Relaxed crystal structures

SiH2BrF (Cmc21), relaxed in rev-vdW-DF2:
{"group": "Cmc2_1", "cell": {"a": 7.104, "b": 6.286, "c": 8.482}, "sites": [["Si", "4a", 0, 0.0664, 0], ["H", "8b", 0.1769, 0.0799, 0.0917], ["Br", "4a", 0, 0.3329, 0.8253], ["F", "4a", 0, 0.1532, 0.4016]]}

SiH3Br (Cmc21), relaxed in rev-vdW-DF2:
{"group": "Cmc2_1", "cell": {"a": 7.074, "b": 5.697, "c": 8.565}, "sites": [["Si", "4a", 0, 0.0662, 0], ["H", "8b", 0.1744, 0.11, 0.0922], ["Br", "4a", 0, 0.3394, 0.8066], ["H", "4a", 0, 0.1666, 0.4219]]}

SiF4 (I-43m), relaxed in rev-vdW-DF2:
{"group": "I-43m", "cell": {"a": 5.436}, "sites": [["Si", "2a", 0, 0, 0], ["F", "8c", 0.1676, 0.1676, 0.1676]]}

SiHF3 (R3m), relaxed in rev-vdW-DF2:
{"group": "R3m", "cell": {"a": 7.557, "c": 4.739}, "sites": [["Si", "3a", 0, 0, 0], ["H", "3a", 0, 0, 0.3083], ["F", "9b", 0.1127, 0.2254, 0.8724]]}

SiH2F2 (P-43m), relaxed in rev-vdW-DF2:
{"group": "P-43m", "cell": {"a": 5.454}, "sites": [["Si", "1a", 0, 0, 0], ["Si", "1b", 0.5, 0.5, 0.5], ["F", "4e", 0.167, 0.167, 0.167], ["H", "4e", 0.6578, 0.6578, 0.6578]]}

SiH3F (Cmc21), relaxed in rev-vdW-DF2:
{"group": "Cmc2_1", "cell": {"a": 7.504, "b": 4.8, "c": 7.547}, "sites": [["Si", "4a", 0, 0.0702, 0], ["H", "8b", 0.1645, 0.1537, 0.0958], ["F", "4a", 0, 0.2455, 0.813], ["H", "4a", 0, 0.2279, 0.4473]]}

SiF4 (I-42m), relaxed in rev-vdW-DF2:
{"group": "I-42m", "cell": {"a": 4.422, "c": 7.642}, "sites": [["Si", "2a", 0, 0, 0], ["F", "8i", 0.2072, 0.2072, 0.1178]]}

SiBrF3 (R3m), relaxed in rev-vdW-DF2:
{"group": "R3m", "cell": {"a": 8.185, "c": 5.946}, "sites": [["Si", "3a", 0, 0, 0], ["Br", "3a", 0, 0, 0.3643], ["F", "9b", 0.104, 0.208, 0.9011]]}
